Relaxed structures from a DFT study of these cases:
- HfCl4 adsorbed on a full inhibitor layer of HCOOH (bound by HCOOH + NH2* → CHO2* + NH3; 4.3 per nm²) on amorphous Si3N4 with 4.3 NH2 and 4.3 NH per nm²
- the reaction N-H* + HfCl4 → N-HfCl3* + HCl at a full inhibitor layer of HCOOH (bound by HCOOH + NH2* → CHO2* + NH3; 4.3 per nm²) on amorphous Si3N4 with 4.3 NH2 and 4.3 NH per nm²
- the reaction [CHO2]* + HfCl4 → Cl* + [CHO2]HfCl3 at a full inhibitor layer of HCOOH (bound by HCOOH + NH2* → CHO2* + NH3; 4.3 per nm²) on amorphous Si3N4 with 4.3 NH2 and 4.3 NH per nm²
- HfCl4 adsorbed on a full inhibitor layer of HCOOH (bound by HCOOH + NH2* → CHO2* + NH3; 4.3 per nm²), less one molecule per cell, on amorphous Si3N4 with 4.3 NH2 and 4.3 NH per nm²
- the reaction [CHO2]* + HfCl4 → Cl* + [CHO2]HfCl3 at a full inhibitor layer of HCOOH (bound by HCOOH + NH2* → CHO2* + NH3; 4.3 per nm²), less one molecule per cell, on amorphous Si3N4 with 4.3 NH2 and 4.3 NH per nm²
- the reaction N-H* + HfCl4 → N-HfCl3* + HCl at a full inhibitor layer of HCOOH (bound by HCOOH + NH2* → CHO2* + NH3; 4.3 per nm²), less one molecule per cell, on amorphous Si3N4 with 4.3 NH2 and 4.3 NH per nm²

They can include metastable forms and reference structures, such as a clean host or a free molecule. Learned potentials proposed many of the starting structures, and made any amorphous part.

A slab (C4ClH22N41O8Si31), relaxed in r2SCAN+rVV10 with the first 39 atoms held:
107
Lattice="10.7284 0 0 0.5929 10.8538 0 0 0 25" pbc="T T F"
H 2.188 4.547 6
H 5.754 2.33 6.18
H 10.494 4.261 6.169
H 3.997 7.335 6.398
H 6.981 8.052 6.418
H 3.483 2.948 6.589
H 6.258 10.457 6.727
H 5.228 4.859 6.786
Si 1.007 4.577 6.898
H 1.956 8.568 7.009
H 10.335 1.802 7.179
N 3.734 6.919 7.282
Si 5.192 1.868 7.478
N 3.711 2.662 7.536
N 8.811 6.255 7.483
H 2.967 10.382 7.474
N 5.474 0.144 7.553
H 8.732 0.884 7.606
H 11.187 8.916 7.608
N 0.959 6.191 7.706
Si 7.428 7.49 7.714
N 8.138 0.096 7.828
Si 4.791 5.75 7.882
Si 2.231 7.385 7.867
N 10.335 8.554 8.019
N 1.193 3.546 8.275
Si 10.277 6.88 8.401
N 3.258 10.443 8.433
Si 10.619 2.415 8.501
N 6.178 6.616 8.522
Si 6.697 0.455 8.707
N 6.376 2.136 8.839
Si 2.889 3.427 8.774
Si 9.291 9.658 8.783
Si 8.696 4.95 8.914
N 7.897 8.588 8.904
N 9.094 3.269 8.985
N 3.942 4.813 9.137
N 2.371 7.853 9.543
Si 2.268 0.799 9.613
N 0.547 1.144 9.562
Si 3.479 9.263 9.637
Si 7.492 3.037 9.825
N 9.806 5.95 9.791
N 7.268 4.742 9.879
N 3.085 2.268 9.996
N 4.977 8.645 10.027
Si 6.635 8.921 10.035
Si 6.413 6.198 10.216
N 7.105 10.535 10.337
N 9.649 10.541 10.304
Si 3.92 5.091 10.826
N 3.422 10.567 10.806
Si 10.536 0.257 10.893
Si 1.955 7.076 11.112
N 7.025 7.59 11.087
N 4.998 6.29 11.23
N 2.288 5.338 11.278
N 7.777 2.477 11.452
Si 10.012 5.763 11.464
Si 8.431 10.337 11.5
Si 3.664 2.456 11.615
N 4.651 3.801 11.635
Si 4.698 7.94 11.636
N 0.969 9.672 11.602
N 11.1 7.059 11.758
N 10.49 4.121 11.894
N 4.748 1.265 12.192
N 3.031 7.993 12.15
N 10.498 1.362 12.264
Si 9.422 2.743 12.265
Si 1.441 4.239 12.344
N 8.956 8.869 12.327
Si 4.38 10.705 12.255
Si 10.631 8.58 12.441
Si 6.452 1.739 12.494
N 8.677 6.013 12.492
Si 7.935 7.516 12.496
N 2.214 2.703 12.561
H 4.893 4.115 12.572
N 5.274 9.276 12.612
N 7.381 0.382 12.877
Si 2.132 9.362 12.855
Si 1.292 1.387 13.219
N 2.943 10.834 13.305
H 8.76 5.537 13.398
H 5.509 9.136 13.587
O 6.24 2.826 13.775
H 7.919 10.736 13.751
O 8.958 2.798 13.858
O 1.372 4.955 13.881
O 7.033 7.565 13.93
N 0.848 8.834 13.872
O 3.588 4.983 14.314
C 2.442 5.186 14.633
H 0.854 8.244 14.688
C 5.732 2.387 14.936
C 8.821 3.53 14.944
O 8.792 4.733 15.001
C 7.691 7.638 15.102
O 5.589 1.228 15.223
Cl 0.828 1.826 15.173
O 8.881 7.75 15.209
H 5.473 3.23 15.591
H 2.148 5.593 15.612
H 8.713 2.891 15.832
H 6.991 7.591 15.947

A slab (C4Cl4H24HfN42O8Si31), relaxed in r2SCAN+rVV10 with the first 39 atoms held:
114
Lattice="10.7284 0 0 0.5929 10.8538 0 0 0 25" pbc="T T F"
H 2.188 4.547 6
H 5.754 2.33 6.18
H 10.494 4.261 6.169
H 3.997 7.335 6.398
H 6.981 8.052 6.418
H 3.483 2.948 6.589
H 6.258 10.457 6.727
H 5.228 4.859 6.786
Si 1.007 4.577 6.898
H 1.956 8.568 7.009
H 10.335 1.802 7.179
N 3.734 6.919 7.282
Si 5.192 1.868 7.478
N 3.711 2.662 7.536
N 8.811 6.255 7.483
H 2.967 10.382 7.474
N 5.474 0.144 7.553
H 8.732 0.884 7.606
H 11.187 8.916 7.608
N 0.959 6.191 7.706
Si 7.428 7.49 7.714
N 8.138 0.096 7.828
Si 4.791 5.75 7.882
Si 2.231 7.385 7.867
N 10.335 8.554 8.019
N 1.193 3.546 8.275
Si 10.277 6.88 8.401
N 3.258 10.443 8.433
Si 10.619 2.415 8.501
N 6.178 6.616 8.522
Si 6.697 0.455 8.707
N 6.376 2.136 8.839
Si 2.889 3.427 8.774
Si 9.291 9.658 8.783
Si 8.696 4.95 8.914
N 7.897 8.588 8.904
N 9.094 3.269 8.985
N 3.942 4.813 9.137
N 2.371 7.853 9.543
Si 2.259 0.795 9.616
N 0.533 1.143 9.579
Si 3.48 9.264 9.639
Si 7.494 3.033 9.838
N 9.803 5.953 9.79
N 7.269 4.739 9.882
N 3.094 2.25 9.977
N 4.977 8.643 10.041
Si 6.638 8.911 10.037
Si 6.412 6.192 10.211
N 7.096 10.526 10.342
N 9.636 10.516 10.327
Si 3.922 5.099 10.826
N 3.408 10.563 10.814
Si 10.518 0.258 10.912
Si 1.948 7.079 11.105
N 7.066 7.568 11.065
N 2.284 5.349 11.245
N 5.005 6.297 11.238
N 7.808 2.484 11.467
Si 10.033 5.754 11.455
Si 8.406 10.339 11.519
Si 3.683 2.444 11.594
N 4.656 3.792 11.581
Si 4.67 7.941 11.644
N 0.944 9.68 11.636
N 11.091 7.068 11.749
N 10.521 4.119 11.857
N 4.746 1.257 12.224
Si 9.444 2.757 12.237
N 3.011 7.999 12.153
N 10.483 1.36 12.298
Si 1.47 4.238 12.32
Si 4.37 10.707 12.265
N 8.924 8.861 12.404
N 2.219 2.694 12.506
H 4.981 4.049 12.512
N 8.71 5.998 12.515
Si 7.927 7.481 12.493
Si 10.615 8.573 12.459
Si 6.447 1.797 12.577
N 5.265 9.268 12.621
N 7.391 0.407 12.897
Si 2.115 9.36 12.876
Si 1.312 1.405 13.204
N 2.928 10.831 13.323
H 8.764 5.497 13.396
H 5.454 9.116 13.605
H 7.858 10.697 13.728
O 9.017 3.168 13.829
N 6.178 2.856 13.863
O 1.475 4.918 13.859
O 6.943 7.506 13.892
N 0.837 8.8 13.896
O 3.69 5.313 14.048
H 6.786 3.591 14.179
H 5.363 2.772 14.457
C 2.575 5.311 14.508
O 0.803 1.851 14.736
H 0.889 8.161 14.677
H 9.059 1.381 14.83
C 8.898 2.456 14.92
C 6.872 6.698 14.926
O 7.584 5.717 15.082
O 2.859 2.363 15.514
H 2.327 5.639 15.526
C 1.677 2.281 15.681
H 6.114 6.993 15.656
O 8.61 2.969 15.988
Cl 10.319 5.502 16.29
H 1.145 2.55 16.603
Cl 5.932 4.006 17.034
Hf 8.178 4.805 17.19
Cl 7.634 6.937 18.036
Cl 8.911 3.748 19.118

A slab (C4Cl4H24HfN42O8Si31), relaxed in r2SCAN+rVV10 with the first 39 atoms held:
114
Lattice="10.7284 0 0 0.5929 10.8538 0 0 0 25" pbc="T T F"
H 2.188 4.547 6
H 5.754 2.33 6.18
H 10.494 4.261 6.169
H 3.997 7.335 6.398
H 6.981 8.052 6.418
H 3.483 2.948 6.589
H 6.258 10.457 6.727
H 5.228 4.859 6.786
Si 1.007 4.577 6.898
H 1.956 8.568 7.009
H 10.335 1.802 7.179
N 3.734 6.919 7.282
Si 5.192 1.868 7.478
N 3.711 2.662 7.536
N 8.811 6.255 7.483
H 2.967 10.382 7.474
N 5.474 0.144 7.553
H 8.732 0.884 7.606
H 11.187 8.916 7.608
N 0.959 6.191 7.706
Si 7.428 7.49 7.714
N 8.138 0.096 7.828
Si 4.791 5.75 7.882
Si 2.231 7.385 7.867
N 10.335 8.554 8.019
N 1.193 3.546 8.275
Si 10.277 6.88 8.401
N 3.258 10.443 8.433
Si 10.619 2.415 8.501
N 6.178 6.616 8.522
Si 6.697 0.455 8.707
N 6.376 2.136 8.839
Si 2.889 3.427 8.774
Si 9.291 9.658 8.783
Si 8.696 4.95 8.914
N 7.897 8.588 8.904
N 9.094 3.269 8.985
N 3.942 4.813 9.137
N 2.371 7.853 9.543
Si 2.272 0.8 9.616
N 0.547 1.152 9.578
Si 3.48 9.264 9.635
N 9.808 5.95 9.785
Si 7.491 3.032 9.859
N 7.27 4.738 9.886
N 3.102 2.267 9.993
N 4.977 8.643 10.007
Si 6.635 8.917 10.033
Si 6.411 6.193 10.211
N 7.098 10.531 10.34
N 9.636 10.545 10.317
Si 3.916 5.097 10.822
N 3.426 10.569 10.807
Si 10.523 0.267 10.902
Si 1.956 7.077 11.096
N 7.04 7.575 11.066
N 2.276 5.338 11.25
N 4.986 6.302 11.206
N 7.772 2.498 11.519
Si 10.025 5.766 11.451
Si 8.412 10.34 11.513
Si 3.681 2.46 11.612
Si 4.685 7.943 11.615
N 0.951 9.681 11.608
N 4.648 3.821 11.665
N 11.104 7.066 11.74
N 10.493 4.118 11.868
N 3.022 8.003 12.129
N 4.743 1.269 12.212
N 10.495 1.366 12.296
Si 9.422 2.764 12.296
Si 1.438 4.24 12.313
Si 4.386 10.698 12.259
Si 10.619 8.575 12.431
N 8.937 8.86 12.357
N 2.213 2.709 12.524
N 8.721 6.03 12.496
Si 7.92 7.497 12.491
Si 6.427 1.732 12.619
H 4.84 4.205 12.589
N 5.279 9.263 12.582
Si 2.124 9.353 12.843
N 7.389 0.37 12.908
Si 1.316 1.384 13.158
N 2.928 10.824 13.293
H 8.786 5.532 13.386
H 5.569 9.167 13.549
H 7.886 10.669 13.75
O 9.075 2.916 13.927
O 1.355 4.898 13.878
O 6.341 5.421 13.883
O 7.046 7.553 13.94
N 0.844 8.807 13.869
O 3.501 5.563 14.014
H 5.964 3.562 14.101
N 6.22 2.572 14.165
C 2.403 5.454 14.49
C 6.424 6.479 14.451
H 7.158 2.614 14.563
H 0.904 8.178 14.654
O 1 1.784 14.801
C 9.354 3.683 14.994
O 9.245 4.877 15.028
O 3.175 1.969 15.288
H 5.997 6.687 15.438
H 2.134 5.804 15.497
Cl 5.863 10.494 15.453
C 1.997 1.933 15.632
H 9.635 3.07 15.855
Hf 5.182 1.904 16.311
Cl 4.869 4.25 16.59
H 1.699 2.022 16.681
Cl 7.408 1.856 17.113
Cl 4.031 1.29 18.263

A slab (C4H24N42O8Si31), relaxed in r2SCAN+rVV10 with the first 39 atoms held:
109
Lattice="10.7284 0 0 0.5929 10.8538 0 0 0 25" pbc="T T F"
H 2.188 4.547 6
H 5.754 2.33 6.18
H 10.494 4.261 6.169
H 3.997 7.335 6.398
H 6.981 8.052 6.418
H 3.483 2.948 6.589
H 6.258 10.457 6.727
H 5.228 4.859 6.786
Si 1.007 4.577 6.898
H 1.956 8.568 7.009
H 10.335 1.802 7.179
N 3.734 6.919 7.282
Si 5.192 1.868 7.478
N 3.711 2.662 7.536
N 8.811 6.255 7.483
H 2.967 10.382 7.474
N 5.474 0.144 7.553
H 8.732 0.884 7.606
H 11.187 8.916 7.608
N 0.959 6.191 7.706
Si 7.428 7.49 7.714
N 8.138 0.096 7.828
Si 4.791 5.75 7.882
Si 2.231 7.385 7.867
N 10.335 8.554 8.019
N 1.193 3.546 8.275
Si 10.277 6.88 8.401
N 3.258 10.443 8.433
Si 10.619 2.415 8.501
N 6.178 6.616 8.522
Si 6.697 0.455 8.707
N 6.376 2.136 8.839
Si 2.889 3.427 8.774
Si 9.291 9.658 8.783
Si 8.696 4.95 8.914
N 7.897 8.588 8.904
N 9.094 3.269 8.985
N 3.942 4.813 9.137
N 2.371 7.853 9.543
Si 2.266 0.797 9.614
N 0.543 1.145 9.571
Si 3.482 9.263 9.637
Si 7.495 3.031 9.839
N 9.8 5.958 9.79
N 7.269 4.739 9.881
N 3.093 2.256 9.985
N 4.979 8.643 10.038
Si 6.64 8.912 10.039
Si 6.414 6.192 10.214
N 7.099 10.527 10.34
N 9.642 10.533 10.313
Si 3.922 5.096 10.826
N 3.421 10.565 10.81
Si 10.527 0.26 10.899
Si 1.95 7.077 11.108
N 7.053 7.573 11.078
N 5.002 6.295 11.234
N 2.288 5.347 11.266
N 7.802 2.477 11.465
Si 10.023 5.753 11.454
Si 8.417 10.347 11.505
Si 3.685 2.45 11.601
N 4.661 3.795 11.587
Si 4.681 7.938 11.641
N 0.958 9.676 11.611
N 10.51 4.115 11.847
N 11.094 7.06 11.759
N 4.75 1.263 12.229
N 3.019 7.996 12.152
N 10.494 1.355 12.286
Si 9.434 2.749 12.258
Si 1.449 4.235 12.321
Si 4.383 10.706 12.26
Si 10.623 8.58 12.444
N 8.944 8.871 12.358
N 2.223 2.703 12.526
H 5.008 4.06 12.506
N 8.688 5.994 12.503
Si 7.936 7.504 12.498
Si 6.455 1.792 12.58
N 5.272 9.266 12.622
N 7.397 0.401 12.89
Si 2.125 9.364 12.856
Si 1.313 1.396 13.187
N 2.94 10.832 13.315
H 8.794 5.5 13.382
H 5.452 9.101 13.604
H 7.887 10.695 13.724
O 9.023 3.119 13.837
N 6.173 2.833 13.885
O 1.382 4.912 13.88
O 7.012 7.541 13.926
N 0.842 8.829 13.88
O 3.604 5.229 14.134
H 6.847 3.452 14.3
H 5.307 2.784 14.401
C 2.476 5.281 14.55
O 0.81 1.801 14.732
H 0.873 8.202 14.669
H 9.067 1.282 14.754
C 8.962 2.354 14.954
C 7.645 7.443 15.103
O 8.839 7.386 15.232
O 2.807 2.366 15.628
H 2.211 5.649 15.552
C 1.62 2.215 15.721
H 6.931 7.422 15.938
O 8.785 2.841 16.031
H 1.034 2.405 16.63

A slab (C4H24N42O8Si31), relaxed in r2SCAN+rVV10 with the first 39 atoms held:
109
Lattice="10.7284 0 0 0.5929 10.8538 0 0 0 25" pbc="T T F"
H 2.188 4.547 6
H 5.754 2.33 6.18
H 10.494 4.261 6.169
H 3.997 7.335 6.398
H 6.981 8.052 6.418
H 3.483 2.948 6.589
H 6.258 10.457 6.727
H 5.228 4.859 6.786
Si 1.007 4.577 6.898
H 1.956 8.568 7.009
H 10.335 1.802 7.179
N 3.734 6.919 7.282
Si 5.192 1.868 7.478
N 3.711 2.662 7.536
N 8.811 6.255 7.483
H 2.967 10.382 7.474
N 5.474 0.144 7.553
H 8.732 0.884 7.606
H 11.187 8.916 7.608
N 0.959 6.191 7.706
Si 7.428 7.49 7.714
N 8.138 0.096 7.828
Si 4.791 5.75 7.882
Si 2.231 7.385 7.867
N 10.335 8.554 8.019
N 1.193 3.546 8.275
Si 10.277 6.88 8.401
N 3.258 10.443 8.433
Si 10.619 2.415 8.501
N 6.178 6.616 8.522
Si 6.697 0.455 8.707
N 6.376 2.136 8.839
Si 2.889 3.427 8.774
Si 9.291 9.658 8.783
Si 8.696 4.95 8.914
N 7.897 8.588 8.904
N 9.094 3.269 8.985
N 3.942 4.813 9.137
N 2.371 7.853 9.543
Si 2.263 0.797 9.614
N 0.539 1.142 9.57
Si 3.481 9.263 9.636
Si 7.495 3.031 9.843
N 9.801 5.957 9.791
N 7.271 4.74 9.886
N 3.091 2.256 9.986
N 4.977 8.639 10.027
Si 6.638 8.914 10.034
Si 6.417 6.195 10.212
N 7.097 10.528 10.339
N 9.64 10.522 10.319
Si 3.926 5.096 10.828
N 3.416 10.563 10.811
Si 10.522 0.262 10.902
Si 1.954 7.075 11.104
N 7.054 7.578 11.072
N 5.008 6.293 11.24
N 2.291 5.346 11.266
N 7.802 2.479 11.47
Si 10.027 5.751 11.458
Si 8.411 10.339 11.51
Si 3.685 2.448 11.603
N 4.661 3.794 11.591
Si 4.685 7.942 11.633
N 0.953 9.68 11.618
N 11.098 7.061 11.748
N 10.514 4.113 11.842
N 3.022 7.997 12.146
N 4.749 1.262 12.229
N 10.492 1.355 12.286
Si 9.434 2.751 12.267
Si 1.45 4.234 12.318
Si 4.379 10.71 12.259
Si 10.624 8.573 12.437
N 8.938 8.861 12.38
N 2.223 2.702 12.528
H 5.013 4.05 12.511
N 8.721 6.017 12.528
Si 7.925 7.494 12.504
Si 6.457 1.792 12.589
N 5.268 9.274 12.605
N 7.39 0.393 12.89
Si 2.127 9.362 12.852
Si 1.311 1.396 13.189
H 8.615 5.408 13.332
N 2.935 10.831 13.314
H 5.562 9.137 13.562
H 7.892 10.695 13.731
O 9.041 3.134 13.841
N 6.18 2.813 13.902
O 1.394 4.907 13.881
O 6.983 7.58 13.906
N 0.848 8.803 13.879
O 3.608 5.288 14.137
H 6.794 3.524 14.267
H 5.307 2.762 14.407
C 2.478 5.286 14.556
H 0.933 8.131 14.628
O 0.802 1.793 14.732
H 8.972 1.307 14.771
O 7.114 5.52 14.839
C 6.629 6.613 14.773
C 8.977 2.385 14.971
H 5.825 6.964 15.433
O 2.792 2.378 15.628
H 2.207 5.608 15.573
C 1.607 2.212 15.722
O 8.919 2.884 16.053
H 1.018 2.392 16.632

A slab (C4Cl4H24HfN42O8Si31), relaxed in r2SCAN+rVV10 with the first 39 atoms held:
114
Lattice="10.7284 0 0 0.5929 10.8538 0 0 0 25" pbc="T T F"
H 2.188 4.547 6
H 5.754 2.33 6.18
H 10.494 4.261 6.169
H 3.997 7.335 6.398
H 6.981 8.052 6.418
H 3.483 2.948 6.589
H 6.258 10.457 6.727
H 5.228 4.859 6.786
Si 1.007 4.577 6.898
H 1.956 8.568 7.009
H 10.335 1.802 7.179
N 3.734 6.919 7.282
Si 5.192 1.868 7.478
N 3.711 2.662 7.536
N 8.811 6.255 7.483
H 2.967 10.382 7.474
N 5.474 0.144 7.553
H 8.732 0.884 7.606
H 11.187 8.916 7.608
N 0.959 6.191 7.706
Si 7.428 7.49 7.714
N 8.138 0.096 7.828
Si 4.791 5.75 7.882
Si 2.231 7.385 7.867
N 10.335 8.554 8.019
N 1.193 3.546 8.275
Si 10.277 6.88 8.401
N 3.258 10.443 8.433
Si 10.619 2.415 8.501
N 6.178 6.616 8.522
Si 6.697 0.455 8.707
N 6.376 2.136 8.839
Si 2.889 3.427 8.774
Si 9.291 9.658 8.783
Si 8.696 4.95 8.914
N 7.897 8.588 8.904
N 9.094 3.269 8.985
N 3.942 4.813 9.137
N 2.371 7.853 9.543
Si 2.281 0.799 9.609
N 0.559 1.145 9.553
Si 3.486 9.263 9.636
Si 7.489 3.033 9.841
N 9.799 5.953 9.8
N 7.271 4.74 9.886
N 3.106 2.259 9.981
N 4.981 8.639 10.028
Si 6.642 8.912 10.043
Si 6.411 6.195 10.218
N 7.096 10.531 10.334
N 9.641 10.572 10.301
Si 3.913 5.1 10.824
N 3.437 10.57 10.806
Si 10.548 0.247 10.87
Si 1.942 7.082 11.106
N 7.048 7.573 11.086
N 2.266 5.343 11.246
N 4.993 6.297 11.229
N 7.799 2.482 11.476
Si 10.001 5.769 11.475
Si 8.414 10.382 11.494
Si 3.693 2.461 11.593
N 4.677 3.805 11.594
Si 4.68 7.94 11.637
N 0.971 9.661 11.569
N 11.089 7.063 11.772
N 10.472 4.12 11.911
N 3.017 7.998 12.147
N 4.754 1.278 12.223
N 10.534 1.348 12.246
Si 9.445 2.713 12.216
Si 1.44 4.249 12.328
N 8.945 8.902 12.307
Si 4.397 10.712 12.261
Si 10.617 8.598 12.429
N 2.228 2.724 12.505
H 4.964 4.124 12.517
N 8.682 6.03 12.542
Si 7.931 7.544 12.514
Si 6.438 1.818 12.63
N 5.277 9.268 12.605
Si 2.128 9.376 12.836
N 7.378 0.413 12.907
Si 1.343 1.407 13.167
N 2.946 10.84 13.296
H 8.842 5.612 13.455
H 5.497 9.113 13.581
H 7.757 10.657 13.69
O 8.97 2.745 13.856
O 1.378 4.931 13.882
O 3.595 5.282 13.912
N 0.828 8.889 13.858
N 6.178 2.816 14.015
O 7.062 7.631 13.96
H 5.169 2.808 14.204
H 9.514 0.812 14.359
C 2.519 5.34 14.447
C 8.957 1.696 14.65
O 0.872 1.842 14.722
H 0.816 8.332 14.699
C 7.775 7.756 15.101
O 8.972 7.863 15.124
O 2.94 2.379 15.465
H 2.352 5.733 15.459
C 1.761 2.254 15.649
O 8.322 1.748 15.7
Hf 6.948 3.506 15.791
Cl 5.791 10.381 15.76
H 7.126 7.74 15.981
Cl 8.942 4.756 16.107
Cl 5.564 5.358 16.218
H 5.53 0.585 16.469
H 1.251 2.466 16.598
Cl 6.045 2.261 17.603

A slab (C4Cl4H24HfN42O8Si31), relaxed in r2SCAN+rVV10 with the first 39 atoms held:
114
Lattice="10.7284 0 0 0.5929 10.8538 0 0 0 25" pbc="T T F"
H 2.188 4.547 6
H 5.754 2.33 6.18
H 10.494 4.261 6.169
H 3.997 7.335 6.398
H 6.981 8.052 6.418
H 3.483 2.948 6.589
H 6.258 10.457 6.727
H 5.228 4.859 6.786
Si 1.007 4.577 6.898
H 1.956 8.568 7.009
H 10.335 1.802 7.179
N 3.734 6.919 7.282
Si 5.192 1.868 7.478
N 3.711 2.662 7.536
N 8.811 6.255 7.483
H 2.967 10.382 7.474
N 5.474 0.144 7.553
H 8.732 0.884 7.606
H 11.187 8.916 7.608
N 0.959 6.191 7.706
Si 7.428 7.49 7.714
N 8.138 0.096 7.828
Si 4.791 5.75 7.882
Si 2.231 7.385 7.867
N 10.335 8.554 8.019
N 1.193 3.546 8.275
Si 10.277 6.88 8.401
N 3.258 10.443 8.433
Si 10.619 2.415 8.501
N 6.178 6.616 8.522
Si 6.697 0.455 8.707
N 6.376 2.136 8.839
Si 2.889 3.427 8.774
Si 9.291 9.658 8.783
Si 8.696 4.95 8.914
N 7.897 8.588 8.904
N 9.094 3.269 8.985
N 3.942 4.813 9.137
N 2.371 7.853 9.543
Si 2.258 0.801 9.612
N 0.538 1.139 9.576
Si 3.469 9.264 9.647
Si 7.5 3.03 9.831
N 9.796 5.961 9.789
N 7.271 4.737 9.884
N 3.084 2.258 9.988
N 4.972 8.653 10.024
Si 6.637 8.915 10.035
Si 6.42 6.192 10.211
N 7.109 10.528 10.333
N 9.662 10.494 10.324
Si 3.916 5.097 10.825
N 3.388 10.578 10.837
Si 10.536 0.239 10.91
Si 1.947 7.078 11.097
N 7.046 7.577 11.074
N 5.006 6.287 11.229
N 2.281 5.346 11.261
N 7.815 2.465 11.443
Si 10.021 5.766 11.457
Si 8.418 10.337 11.511
Si 3.678 2.445 11.605
N 4.636 3.796 11.594
Si 4.694 7.932 11.627
N 11.093 7.081 11.734
N 0.997 9.702 11.694
N 10.504 4.116 11.815
N 3.03 7.983 12.124
N 4.756 1.261 12.207
Si 4.426 10.695 12.222
N 10.473 1.361 12.28
Si 9.419 2.769 12.256
Si 1.431 4.239 12.31
N 8.939 8.862 12.362
N 2.195 2.688 12.524
H 5.007 4.044 12.508
N 8.719 6.029 12.532
Si 7.917 7.505 12.513
Si 10.621 8.586 12.45
Si 6.473 1.797 12.557
N 5.299 9.269 12.574
N 7.39 0.396 12.884
Si 2.157 9.275 12.958
Si 1.271 1.394 13.151
H 8.61 5.405 13.325
N 2.98 10.824 13.413
H 5.577 9.15 13.543
H 7.826 10.693 13.716
N 6.219 2.884 13.809
O 9.053 3.187 13.818
O 1.343 4.925 13.855
O 7.031 7.65 13.929
N 0.806 8.786 13.91
H 6.764 3.692 14.062
O 3.564 5.059 14.219
H 5.358 2.802 14.333
C 2.426 5.225 14.577
H 0.856 8.175 14.712
H 8.621 1.453 14.847
O 6.944 5.564 14.793
C 6.699 6.736 14.861
C 8.727 2.536 14.979
O 3.715 2.017 15.063
Cl 0.795 1.664 15.176
Cl 3.561 8.411 15.168
H 2.144 5.644 15.553
H 6.175 7.216 15.695
Hf 3.57 10.841 15.709
Cl 5.943 10.458 15.809
O 8.606 3.127 16.003
C 3.788 2.383 16.276
H 4.173 3.38 16.528
O 3.418 1.584 17.172
Cl 2.092 10.2 17.421

A slab (C3ClH23N42O6Si31), relaxed in r2SCAN+rVV10 with the first 39 atoms held:
106
Lattice="10.7284 0 0 0.5929 10.8538 0 0 0 25" pbc="T T F"
H 2.188 4.547 6
H 5.754 2.33 6.18
H 10.494 4.261 6.169
H 3.997 7.335 6.398
H 6.981 8.052 6.418
H 3.483 2.948 6.589
H 6.258 10.457 6.727
H 5.228 4.859 6.786
Si 1.007 4.577 6.898
H 1.956 8.568 7.009
H 10.335 1.802 7.179
N 3.734 6.919 7.282
Si 5.192 1.868 7.478
N 3.711 2.662 7.536
N 8.811 6.255 7.483
H 2.967 10.382 7.474
N 5.474 0.144 7.553
H 8.732 0.884 7.606
H 11.187 8.916 7.608
N 0.959 6.191 7.706
Si 7.428 7.49 7.714
N 8.138 0.096 7.828
Si 4.791 5.75 7.882
Si 2.231 7.385 7.867
N 10.335 8.554 8.019
N 1.193 3.546 8.275
Si 10.277 6.88 8.401
N 3.258 10.443 8.433
Si 10.619 2.415 8.501
N 6.178 6.616 8.522
Si 6.697 0.455 8.707
N 6.376 2.136 8.839
Si 2.889 3.427 8.774
Si 9.291 9.658 8.783
Si 8.696 4.95 8.914
N 7.897 8.588 8.904
N 9.094 3.269 8.985
N 3.942 4.813 9.137
N 2.371 7.853 9.543
Si 2.26 0.796 9.616
N 0.537 1.147 9.58
Si 3.482 9.261 9.633
Si 7.497 3.029 9.841
N 9.8 5.957 9.79
N 7.272 4.739 9.888
N 3.084 2.258 9.99
N 4.978 8.635 10.023
Si 6.638 8.914 10.035
Si 6.418 6.194 10.213
N 7.098 10.528 10.338
N 9.643 10.527 10.321
Si 3.925 5.093 10.827
N 3.418 10.561 10.806
Si 10.524 0.267 10.915
Si 1.955 7.073 11.104
N 7.052 7.578 11.075
N 5.008 6.29 11.241
N 2.293 5.343 11.269
N 7.804 2.47 11.463
Si 10.027 5.752 11.458
Si 8.414 10.341 11.508
Si 3.679 2.447 11.605
N 4.657 3.791 11.588
Si 4.688 7.939 11.629
N 0.958 9.682 11.621
N 11.098 7.064 11.741
N 10.51 4.109 11.835
N 3.025 7.991 12.149
N 4.745 1.26 12.226
N 10.493 1.358 12.312
Si 9.431 2.753 12.274
Si 1.444 4.233 12.321
Si 4.38 10.705 12.251
Si 10.627 8.573 12.436
N 8.943 8.863 12.373
N 2.224 2.703 12.547
H 5.017 4.049 12.505
N 8.726 6.024 12.532
Si 7.929 7.5 12.505
Si 6.455 1.789 12.574
N 5.272 9.272 12.598
N 7.386 0.392 12.888
Si 2.13 9.357 12.856
Si 1.316 1.393 13.229
H 8.595 5.395 13.316
N 2.945 10.822 13.309
H 5.571 9.141 13.554
H 7.888 10.696 13.73
O 9.006 3.167 13.829
N 6.177 2.821 13.878
O 1.353 4.948 13.86
O 7.007 7.617 13.919
N 0.849 8.798 13.878
H 6.769 3.56 14.221
O 3.571 5.11 14.25
H 5.292 2.799 14.36
C 2.421 5.237 14.595
H 0.928 8.133 14.633
H 8.894 1.371 14.819
O 6.995 5.518 14.767
C 6.618 6.654 14.774
C 8.826 2.454 14.976
Cl 0.941 1.854 15.193
H 5.899 7.054 15.502
H 2.122 5.615 15.584
O 8.607 2.99 16.017
